Relaxed surfaces of ScHf3N4 (Pm-3m)

Miller indices refer to the conventional cell with roughly a = 4.5 Å. A slab's termination, or an adsorbate's site, needn't be the most stable one. Unless it was free, the lattice is the bulk crystal's, which may come from another functional.

A (111) slab with Hf2N2 beyond the crystal's formula (Hf14N18Sc4), relaxed in r2SCAN:
36
Lattice="6.383 0 0 3.1915 5.5279 0 0 0 28.0293" pbc="T T F"
Hf 1.594 0.92 7.805
N 0.116 0.067 8.867
N 3.051 0.051 8.868
N 1.57 2.617 8.868
Hf 7.967 4.6 9.887
Sc 3.213 1.855 10.13
Hf 6.376 1.846 10.174
Hf 4.787 4.599 10.174
N 4.783 0.871 11.385
N 3.146 3.707 11.385
N 6.436 3.716 11.388
N 1.587 0.916 11.45
Hf 4.791 2.766 12.702
Hf 7.979 2.782 12.687
Hf 6.399 5.519 12.687
Sc 9.562 5.52 12.702
N 3.192 1.843 14.015
N 6.383 1.843 14.015
N 4.787 4.607 14.015
N 7.979 4.607 14.015
Hf 1.592 0.919 15.327
Hf 4.787 0.904 15.343
Hf 3.176 3.694 15.343
Sc 6.396 3.693 15.327
N 4.796 2.769 16.579
N 7.983 2.814 16.644
N 6.429 5.506 16.644
N 9.522 5.497 16.641
Sc 3.17 1.83 17.9
Hf 6.39 1.839 17.855
Hf 4.787 4.614 17.855
Hf 7.99 4.613 18.142
N 4.813 1.068 19.161
N 3.332 3.634 19.161
N 6.267 3.618 19.163
Hf 4.789 2.765 20.224

A (111) slab with N2Sc2 beyond the crystal's formula (Hf12N18Sc6), relaxed in r2SCAN:
36
Lattice="6.383 0 0 3.1915 5.5279 0 0 0 28.0293" pbc="T T F"
Sc 0 0 7.765
N 6.383 1.675 8.895
N 4.642 4.69 8.895
N 8.124 4.69 8.895
Sc 6.383 3.685 9.736
Hf 1.593 0.92 10.132
Hf 4.79 0.92 10.132
Hf 3.192 3.688 10.132
N 0 0 11.44
N 4.821 2.783 11.391
N 7.945 2.783 11.391
N 6.383 5.489 11.391
Sc 3.192 1.843 12.726
Hf 6.383 1.859 12.695
Hf 4.802 4.598 12.695
Hf 7.964 4.598 12.695
N 1.596 0.921 14.015
N 4.787 0.921 14.015
N 3.192 3.685 14.015
N 6.383 3.685 14.015
Sc 0 0 15.303
Hf 4.802 2.772 15.335
Hf 7.964 2.772 15.335
Hf 6.383 5.511 15.335
N 3.192 1.843 16.589
N 6.383 1.882 16.638
N 4.821 4.587 16.638
N 7.945 4.587 16.638
Hf 1.598 0.923 17.897
Hf 4.785 0.923 17.897
Hf 3.192 3.682 17.897
Sc 6.383 3.685 18.293
N 3.192 0.168 19.134
N 1.741 2.68 19.134
N 4.642 2.68 19.134
Sc 3.192 1.843 20.264

A (111) slab with Hf2N6Sc4 beyond the crystal's formula (Hf26N38Sc12), relaxed in r2SCAN:
76
Lattice="6.383 0 0 0 11.0557 0 0 0 28.0293" pbc="T T F"
Sc 0 0.191 7.644
Hf 3.192 0.119 7.773
Sc 3.192 5.549 7.758
N 1.603 10.238 8.78
N 4.78 10.238 8.78
N 0 1.723 8.945
N 3.192 1.748 8.937
N 1.736 4.717 8.895
N 4.647 4.717 8.895
N 3.192 7.199 8.911
Sc 0 3.716 9.715
Hf 3.192 3.589 10.034
Sc 3.192 9.137 9.976
Hf 1.605 6.446 10.124
Hf 4.779 6.446 10.124
Hf 0 9.271 10.068
Hf 1.565 0.949 10.183
Hf 4.818 0.949 10.183
N 1.592 2.798 11.387
N 4.791 2.798 11.387
N 0 5.483 11.377
N 3.192 5.563 11.439
N 1.619 8.301 11.41
N 4.764 8.301 11.41
N 0 11.002 11.436
N 3.192 11.032 11.448
Hf 0 1.839 12.682
Sc 3.192 1.83 12.74
Hf 1.584 4.595 12.684
Hf 4.799 4.595 12.684
Sc 0 7.384 12.699
Hf 3.192 7.392 12.71
Hf 1.597 10.115 12.7
Hf 4.786 10.115 12.7
N 1.596 0.921 14.015
N 4.787 0.921 14.015
N 0 3.672 13.995
N 3.192 3.685 14.008
N 1.596 6.449 14.015
N 4.787 6.449 14.015
N 0 9.214 14.022
N 3.192 9.226 14.034
Sc 0 0.013 15.29
Hf 3.192 0.003 15.347
Hf 1.594 2.784 15.329
Hf 4.789 2.784 15.329
Hf 0 5.506 15.319
Sc 3.192 5.515 15.33
Hf 1.607 8.304 15.345
Hf 4.776 8.304 15.345
N 0 1.867 16.581
N 3.192 1.897 16.594
N 1.572 4.598 16.619
N 4.811 4.598 16.619
N 0 7.335 16.59
N 1.6 10.101 16.642
N 4.783 10.101 16.642
N 3.192 7.416 16.653
Hf 1.626 0.894 17.846
Hf 4.757 0.894 17.846
Hf 1.587 6.453 17.905
Hf 4.796 6.453 17.905
Hf 3.192 3.628 17.961
Hf 0 9.309 17.995
Sc 0 3.761 18.054
Sc 3.192 9.182 18.314
N 0 0.094 19.092
N 3.192 0.119 19.084
N 0 5.7 19.118
N 1.455 8.181 19.134
N 4.928 8.181 19.134
N 1.588 2.661 19.25
N 4.795 2.661 19.25
Hf 0 1.723 20.256
Sc 0 7.35 20.271
Sc 3.192 1.652 20.386

A (111) slab with HfN2Sc3 beyond the crystal's formula (Hf28N38Sc12), relaxed in r2SCAN:
78
Lattice="6.383 0 0 0 11.0557 0 0 0 28.0293" pbc="T T F"
Sc 0 0.049 7.676
Sc 3.192 5.512 7.661
Hf 1.636 8.192 7.67
Hf 4.747 8.192 7.67
N 1.647 6.45 8.821
N 4.736 6.45 8.821
N 3.192 9.139 8.813
N 0 9.215 8.795
N 1.439 0.851 8.884
N 4.944 0.851 8.884
N 3.192 3.862 8.896
Sc 3.192 1.859 9.703
Hf 0 1.825 10.102
Hf 1.612 4.64 10.11
Hf 4.771 4.64 10.11
Sc 0 7.329 10.097
Hf 1.633 10.105 10.069
Hf 4.75 10.105 10.069
Hf 3.192 7.357 10.214
N 0 0.032 11.415
N 3.192 0.029 11.377
N 1.626 2.746 11.376
N 4.757 2.746 11.376
N 3.192 5.487 11.443
N 0 5.525 11.458
N 1.58 8.297 11.454
N 4.803 8.297 11.454
Hf 1.617 0.928 12.67
Hf 4.766 0.928 12.67
Sc 0 3.699 12.699
Hf 3.192 3.657 12.666
Hf 1.591 6.459 12.718
Hf 4.792 6.459 12.718
Hf 0 9.22 12.74
Sc 3.192 9.207 12.717
N 0 1.843 13.966
N 3.192 1.845 14.001
N 1.596 4.607 14.015
N 4.787 4.607 14.015
N 0 7.368 14.028
N 1.596 10.134 14.015
N 4.787 10.134 14.015
N 3.192 7.37 14.064
Sc 0 0.006 15.312
Hf 1.6 2.754 15.311
Hf 4.783 2.754 15.311
Sc 3.192 5.514 15.33
Hf 3.192 11.048 15.289
Hf 0 5.557 15.363
Hf 1.575 8.285 15.36
Hf 4.808 8.285 15.36
N 1.611 0.916 16.576
N 4.772 0.916 16.576
N 0 3.726 16.587
N 3.192 3.688 16.571
N 3.192 9.182 16.614
N 1.565 6.467 16.654
N 4.818 6.467 16.654
N 0 9.184 16.652
Hf 0 1.856 17.815
Sc 3.192 1.884 17.932
Hf 1.579 4.573 17.919
Hf 4.804 4.573 17.919
Hf 3.192 7.388 17.928
Hf 1.559 10.164 17.96
Hf 4.824 10.164 17.96
Sc 0 7.354 18.326
N 0 5.351 19.134
N 1.753 8.362 19.145
N 4.63 8.362 19.145
N 0 0.074 19.217
N 1.545 2.763 19.208
N 4.838 2.763 19.208
N 3.192 11.054 19.235
Hf 1.556 1.021 20.359
Hf 4.827 1.021 20.359
Sc 0 3.701 20.369
Sc 3.192 9.164 20.354

A (111) slab with Hf2N8Sc4 beyond the crystal's formula (Hf26N40Sc12), relaxed in r2SCAN:
78
Lattice="6.383 0 0 0 11.0557 0 0 0 30.6351" pbc="T T F"
Sc 0 0.022 7.82
N 0 1.74 8.929
N 1.452 10.232 8.947
N 4.931 10.232 8.947
N 3.192 2.052 9.11
Hf 1.653 1.076 10.033
Hf 4.73 1.076 10.033
Sc 3.192 9.378 10.016
Sc 0 3.782 10.147
Hf 3.192 3.826 10.088
Hf 0 9.347 10.253
N 0 0.015 11.443
N 3.192 0.028 11.381
N 1.59 2.813 11.437
N 4.793 2.813 11.437
N 1.63 8.407 11.384
N 4.753 8.407 11.384
N 0 5.365 11.58
N 3.192 5.438 11.578
Sc 0 7.295 12.541
Hf 3.192 7.351 12.486
Sc 3.192 1.877 12.736
Hf 1.587 4.621 12.713
Hf 4.796 4.621 12.713
Hf 0 1.85 12.76
Hf 1.609 10.171 12.761
Hf 4.774 10.171 12.761
N 1.597 0.944 14.048
N 4.786 0.944 14.048
N 1.596 6.466 13.969
N 4.787 6.466 13.969
N 0 9.204 13.975
N 3.192 9.171 13.959
N 0 3.682 14.072
N 3.192 3.681 14.076
Hf 1.595 8.297 15.247
Hf 4.788 8.297 15.247
Sc 0 0 15.318
Hf 3.192 0 15.318
Hf 0 5.528 15.318
Sc 3.192 5.528 15.318
Hf 1.595 2.759 15.388
Hf 4.788 2.759 15.388
N 0 7.374 16.563
N 3.192 7.375 16.559
N 1.597 10.112 16.587
N 4.786 10.112 16.587
N 0 1.852 16.66
N 3.192 1.884 16.676
N 1.596 4.59 16.667
N 4.787 4.59 16.667
Hf 1.609 0.885 17.874
Hf 4.774 0.885 17.874
Hf 1.587 6.435 17.922
Hf 4.796 6.435 17.922
Hf 0 9.206 17.876
Sc 3.192 9.178 17.899
Hf 3.192 3.705 18.149
Sc 0 3.761 18.094
N 3.192 5.618 19.057
N 0 5.691 19.056
N 1.59 8.243 19.198
N 4.793 8.243 19.198
N 0 11.041 19.192
N 1.63 2.648 19.251
N 4.753 2.648 19.251
N 3.192 11.028 19.254
Hf 0 1.709 20.382
Hf 3.192 7.229 20.547
Sc 0 7.274 20.488
Sc 3.192 1.678 20.619
Hf 1.653 9.98 20.602
Hf 4.73 9.98 20.602
N 3.192 9.003 21.525
N 1.452 0.824 21.689
N 4.931 0.824 21.689
N 0 9.316 21.706
Sc 0 11.034 22.815

A (111) slab with Hf10N10 beyond the crystal's formula (Hf28N34Sc6), relaxed in r2SCAN:
68
Lattice="6.383 0 0 0 11.0557 0 0 0 28.0293" pbc="T T F"
N 0 0.022 7.808
Hf 0 1.779 8.872
Hf 1.531 10.239 8.908
Hf 4.852 10.239 8.908
Hf 1.63 4.751 8.996
Hf 4.753 4.751 8.996
N 1.534 0.905 10.096
N 4.849 0.905 10.096
N 0 3.709 10.118
N 3.192 3.791 10.139
N 0 9.253 10.069
N 3.192 9.265 10.105
N 1.583 6.347 10.223
N 4.8 6.347 10.223
Hf 1.615 8.241 11.283
Hf 4.768 8.241 11.283
Hf 3.192 0.044 11.42
Hf 1.614 2.759 11.354
Hf 4.769 2.759 11.354
Hf 0 5.508 11.442
Sc 3.192 5.561 11.473
Sc 0 11.048 11.507
N 0 1.846 12.733
N 3.192 1.855 12.743
N 0 7.379 12.702
N 3.192 7.379 12.7
N 1.606 10.114 12.699
N 4.777 10.114 12.699
N 1.604 4.591 12.76
N 4.779 4.591 12.76
Hf 1.594 0.904 14.011
Hf 4.789 0.904 14.011
Sc 0 3.685 14.015
Hf 3.192 3.685 14.015
Hf 1.594 6.466 14.018
Hf 4.789 6.466 14.018
Hf 0 9.213 14.015
Sc 3.192 9.213 14.015
N 1.604 2.779 15.269
N 4.779 2.779 15.269
N 0 5.524 15.297
N 3.192 5.516 15.287
N 1.606 8.312 15.33
N 4.777 8.312 15.33
N 0 11.047 15.328
N 3.192 11.047 15.33
Sc 0 7.378 16.522
Sc 3.192 1.81 16.556
Hf 0 1.863 16.588
Hf 3.192 7.326 16.609
Hf 1.614 4.611 16.675
Hf 4.769 4.611 16.675
Hf 1.615 10.185 16.746
Hf 4.768 10.185 16.746
N 1.583 1.023 17.806
N 4.8 1.023 17.806
N 3.192 3.58 17.891
N 0 3.662 17.911
N 1.534 6.466 17.933
N 4.849 6.466 17.933
N 3.192 9.162 17.924
N 0 9.173 17.961
Hf 1.63 2.62 19.033
Hf 4.753 2.62 19.033
Hf 1.531 8.188 19.122
Hf 4.852 8.188 19.122
Hf 0 5.591 19.157
N 0 7.349 20.221
